Relaxed structures from a DFT study of Cl on C's site next to a vacancy of C in SiC (P63mc); 4H polytype, on the quasi-cubic site of C and the quasi-cubic site of C

They can include metastable forms, forms that only their symmetry keeps from distorting, and reference structures, such as a clean host or a free molecule. Many lattices were held, and may come from another functional. Learned potentials proposed many of the starting structures, and made any amorphous part.

A supercell with the defect (78 C, 1 Cl and 80 Si atoms, charge +2, net moment 1 μB), relaxed in HSE06:
159
Lattice="-6.1558 10.6622 0 7.6948 -2.6655 -10.0772 -12.3116 -5.3311 0" pbc="T T T"
Si -0.032 -5.354 -10.064
Si 3.069 -0.001 -10.075
Si -4.652 2.64 -10.058
Si 1.539 2.674 -10.074
Si -3.105 5.313 -10.07
C -6.19 -5.31 -8.197
C -3.089 -5.302 -8.201
C -7.704 -2.668 -8.196
C -4.607 -2.692 -8.193
C -1.535 -2.659 -8.19
C 1.506 -2.678 -8.187
C 4.563 -2.663 -8.195
C -6.084 -0.092 -8.197
C -3.064 -0.011 -8.186
C 0.009 0.017 -8.188
C 3.067 0.001 -8.185
C -9.132 0.086 -8.217
C -4.671 2.632 -8.166
Cl -10.799 2.673 -8.24
C -1.554 2.654 -8.191
C 1.553 2.719 -8.186
C -6.208 5.278 -8.172
C -3.106 5.312 -8.178
C -0.008 5.324 -8.203
Si -8.397 1.875 -7.657
Si -6.177 -3.515 -7.555
Si -3.061 -3.517 -7.553
Si -7.658 -0.901 -7.57
Si -4.578 -0.929 -7.555
Si -1.524 -0.877 -7.557
Si 1.526 -0.889 -7.558
Si 0.008 1.799 -7.56
Si 3.072 1.788 -7.561
Si -1.569 4.407 -7.557
Si 1.6 4.518 -7.56
Si -3.145 7.09 -7.554
Si -4.641 -5.892 -7.452
Si -0.027 -3.576 -7.549
Si 4.588 -0.879 -7.542
Si -3.094 1.759 -7.549
Si -7.768 4.439 -7.48
Si -4.654 4.406 -7.538
Si -0.292 6.959 -7.46
Si -6.12 1.623 -7.436
C -9.129 1.833 -5.753
C -7.695 -6.217 -5.658
C -6.158 -3.551 -5.66
C -3.075 -3.555 -5.66
C -9.229 -3.545 -5.669
C -7.671 -0.887 -5.67
C -4.604 -0.907 -5.66
C -1.532 -0.887 -5.661
C 1.538 -0.886 -5.663
C -10.747 -0.849 -5.676
C -12.31 1.782 -5.663
C -3.061 1.774 -5.657
C 0.013 1.791 -5.665
C -1.531 4.448 -5.668
C -6.155 7.107 -5.661
C -3.077 7.107 -5.665
C -6.086 1.75 -5.562
C -4.617 4.433 -5.646
C -10.775 4.478 -5.649
C -7.687 4.459 -5.607
Si -10.757 -2.638 -5.064
Si -9.19 0.042 -5.082
Si 0.002 0.01 -5.052
Si 3.074 0.011 -5.052
Si -10.71 2.669 -5.098
Si -1.529 2.67 -5.051
Si -4.617 7.999 -5.051
Si -6.181 -5.312 -5.009
Si -7.694 -2.657 -5.035
Si -4.615 -2.669 -5.027
Si -1.535 -2.663 -5.044
Si -12.296 -0.01 -5.032
Si -6.13 -0.022 -5.002
Si -3.076 -0.005 -5.046
Si -13.861 2.677 -5.025
Si -7.639 2.672 -4.994
Si -4.58 2.66 -4.998
Si -6.141 5.341 -5.019
Si -3.077 5.328 -5.037
Si -9.215 5.352 -4.996
C -9.235 -5.335 -3.165
C -10.768 -2.642 -3.176
C -12.306 0.004 -3.155
C -9.221 0.018 -3.176
C -3.094 -0.008 -3.158
C -13.844 2.662 -3.155
C -10.756 2.665 -3.196
C -1.539 2.679 -3.162
C -3.075 5.332 -3.15
C -7.706 7.989 -3.156
C -4.612 7.989 -3.166
C -7.7 -2.673 -3.139
C -4.625 -2.676 -3.138
C -6.156 -0.02 -3.121
C -0.009 0.003 -3.138
C -7.677 2.67 -3.12
C -4.603 2.669 -3.118
C -12.324 5.331 -3.13
C -9.242 5.332 -3.126
C -6.153 5.333 -3.136
Si -10.753 -4.413 -2.59
Si -1.582 0.91 -2.577
Si -6.157 8.85 -2.573
Si -7.715 -4.449 -2.5
Si -12.309 -1.771 -2.536
Si -9.228 -1.76 -2.536
Si -6.163 -1.79 -2.5
Si -3.089 -1.783 -2.525
Si -13.848 0.886 -2.523
Si -10.76 0.894 -2.539
Si -7.688 0.89 -2.513
Si -4.626 0.886 -2.511
Si -15.384 3.547 -2.544
Si -12.301 3.547 -2.531
Si -9.226 3.549 -2.518
Si -6.144 3.56 -2.499
Si -3.076 3.562 -2.513
Si -10.784 6.217 -2.498
Si -7.695 6.215 -2.513
Si -4.612 6.217 -2.52
C -10.79 -4.415 -0.686
C -1.591 0.904 -0.663
C -15.38 3.522 -0.659
C -6.159 8.859 -0.658
C -12.319 -1.776 -0.636
C -9.244 -1.775 -0.629
C -6.18 -1.798 -0.603
C -13.85 0.878 -0.631
C -10.772 0.889 -0.636
C -7.7 0.888 -0.619
C -4.634 0.883 -0.614
C -12.306 3.542 -0.632
C -9.237 3.55 -0.624
C -6.155 3.562 -0.608
C -3.082 3.555 -0.619
C -13.907 6.19 -0.577
C -10.802 6.207 -0.604
C -7.705 6.22 -0.618
C -4.619 6.221 -0.627
C -9.253 8.877 -0.624
Si -0.032 0.002 -0.454
Si -10.786 -2.644 -0.028
Si -12.31 0.002 -0.012
Si -9.237 0.004 -0.007
Si -6.178 -0.013 0
Si -3.116 -0.016 -0.019
Si -13.831 2.646 -0.004
Si -16.899 2.659 -0.012
Si -10.77 2.66 -0.002
Si -7.696 2.668 -0.001
Si -1.548 2.685 -0.022
Si -15.482 5.271 -0.02
Si -9.251 5.322 -0.003
Si -3.082 5.333 -0.007
Si -7.72 7.99 -0.022
